Relaxed structures: InAs/In0.3125Ga0.6875As on InP(001)

Each layer is strained to the substrate's lattice, and an alloy is one quasirandom cell.

A superlattice of the two layers (As48Ga15In33), relaxed in r2SCAN:
96
Lattice="8.3226 0 0 0 8.3226 0 0 0 36.0205" pbc="T T T"
In 0.024 8.301 0.822
In 0.025 4.183 0.868
In 4.138 4.184 0.883
In 4.139 8.301 0.873
As 6.247 4.162 2.414
As 2.067 8.303 2.445
As 6.257 8.32 2.395
As 2.077 4.178 2.466
In 2.077 2.075 3.997
In 6.246 2.075 3.98
In 2.077 6.246 4.033
In 6.246 6.245 3.986
As 4.167 2.077 5.558
As 8.318 2.078 5.564
As 4.175 6.243 5.573
As 8.31 6.242 5.58
In 4.166 0.002 7.138
In 8.318 0.002 7.14
In 4.166 4.156 7.136
In 8.319 4.156 7.139
As 6.242 0 8.71
As 2.08 4.159 8.707
As 6.243 4.158 8.713
As 2.08 8.321 8.704
In 2.077 2.076 10.277
In 6.245 2.076 10.279
In 2.078 6.243 10.278
In 6.245 6.243 10.28
As 4.163 2.075 11.839
As 4.162 6.245 11.845
As 8.321 2.068 11.855
As -0.001 6.251 11.86
In 4.165 0.002 13.417
In 4.165 4.156 13.401
In 8.318 4.157 13.411
In 8.318 0.002 13.452
As 2.101 0.012 15.004
As 6.22 0.004 15.023
As 2.085 4.147 14.961
As 6.236 4.155 14.98
In 2.106 6.221 16.526
In 2.108 2.101 16.573
In 6.213 2.1 16.585
In 6.212 6.221 16.568
As 0.005 2.08 18.106
As 0.021 6.24 18.064
As 4.154 2.188 18.21
As 4.133 6.142 18.167
In 0.026 4.178 19.643
In 0.031 8.304 19.641
In 4.133 8.31 19.643
Ga 4.134 4.188 19.66
As 6.151 4.252 21.068
As 2.167 4.16 21.179
As 6.244 8.232 21.152
As 2.082 0.006 21.262
Ga 6.225 6.225 22.529
Ga 2.099 2.097 22.593
In 6.227 2.101 22.562
Ga 2.098 6.229 22.572
As 4.184 6.24 23.927
As 8.301 6.225 23.903
As 0.086 2.09 24.018
As 4.077 2.08 24.043
Ga 4.164 4.194 25.323
Ga 8.32 4.192 25.319
Ga 4.163 8.287 25.327
Ga 8.32 8.285 25.324
As 2.081 4.263 26.634
As 6.226 0.002 26.717
As 6.24 4.16 26.691
As 2.092 8.22 26.661
In 2.099 2.096 28.094
Ga 6.223 2.1 28.092
Ga 2.095 6.224 28.071
Ga 6.226 6.225 28.073
As 0.01 6.24 29.378
As 8.222 2.079 29.498
As 4.148 6.157 29.461
As 4.259 2.18 29.582
In 0.003 4.202 30.997
Ga 4.166 4.21 30.987
In 0.004 8.279 30.998
In 4.162 8.29 30.991
As 6.146 4.281 32.44
As 2.179 4.167 32.482
As 6.242 8.21 32.538
As 2.087 0.004 32.577
Ga 2.107 2.105 33.898
In 6.225 2.109 33.903
Ga 2.103 6.226 33.894
Ga 6.221 6.221 33.93
As 0.01 6.216 35.242
As 0.105 2.104 35.316
As 4.153 6.238 35.288
As 4.062 2.086 35.363
